Crystal record: Ca2La2Ir8As5P3 (Imm2)

Ca2La2Ir8As5P3 was modelled from CaLaCo4P4 (P4/mmm; itself a constructed crystal) by replacing Co by Ir, then replacing 62.5% of the P by As in an ordered pattern.

We optimised the atoms and lattice with plane-wave r2SCAN in VASP, keeping the symmetry. For comparison we relaxed it with PBEsol (Quantum ESPRESSO) and the machine-learned potential PET-OMat-S.

Computing times, on virtual CPUs of a shared Intel Xeon server
Method | k-points | One run
r2SCAN (VASP) | 5×5×5 | not given
r2SCAN (GPAW) | 5×5×5 | 2.3 h on 8 CPUs
PBEsol (Quantum ESPRESSO) | 5×5×5 | not given
OFR2 (VASP) | 5×5×5 | not given
PET-OMat-S | n/a | under 1 s on 1 CPU
One run is the wall time to compute the 20-atom cell from scratch, at fixed geometry with those k-points, plus any analysis of its bands, orbitals and charges, which differs between methods.

A machine-learned potential finds that this structure, once disturbed, distorts and gains at least 6 meV per atom. The formation energy's elemental references include orthorhombic P. The density of states is a broadened average over interpolated bands, and can be 20% or more from the value at the Fermi level itself.

Orthorhombic, Imm2 (No. 44), with a = 5.664 Å, b = 5.666 Å, c = 23.320 Å
As 2a (0, 0, 0.8175), 2a (0, 0, 0.3160), 2a (0, 0, 0.6858), 2b (0, 1/2, 0.4412), 2b (0, 1/2, 0.0589)
P 2a (0, 0, 0.1755), 2b (1/2, 0, 0.4302), 2b (1/2, 0, 0.0708)
Ca 2a (0, 0, 0.0001), 2a (0, 0, 0.4991)
Ir 8e (0.250, 0.249, 0.3802), 8e (0.249, 0.249, 0.1219)
La 2b (0, 1/2, 0.2486), 2b (1/2, 0, 0.2481)

Property | Method and value
Formation energy (eV/atom) | r2SCAN gives −0.819, PBEsol gives −0.723, PET-OMat-S gives −0.713
Volume per atom (Å³) | r2SCAN gives 18.71, PBEsol gives 18.16, PET-OMat-S gives 18.60
Density of states within 0.4 eV of E_F (states/eV per atom) | r2SCAN gives 0.43, PBEsol gives 0.48

It has no band gap in r2SCAN.

At 0 K, PET-OMat-S finds it unstable, with imaginary vibration at the zone centre (down to 33i cm⁻¹).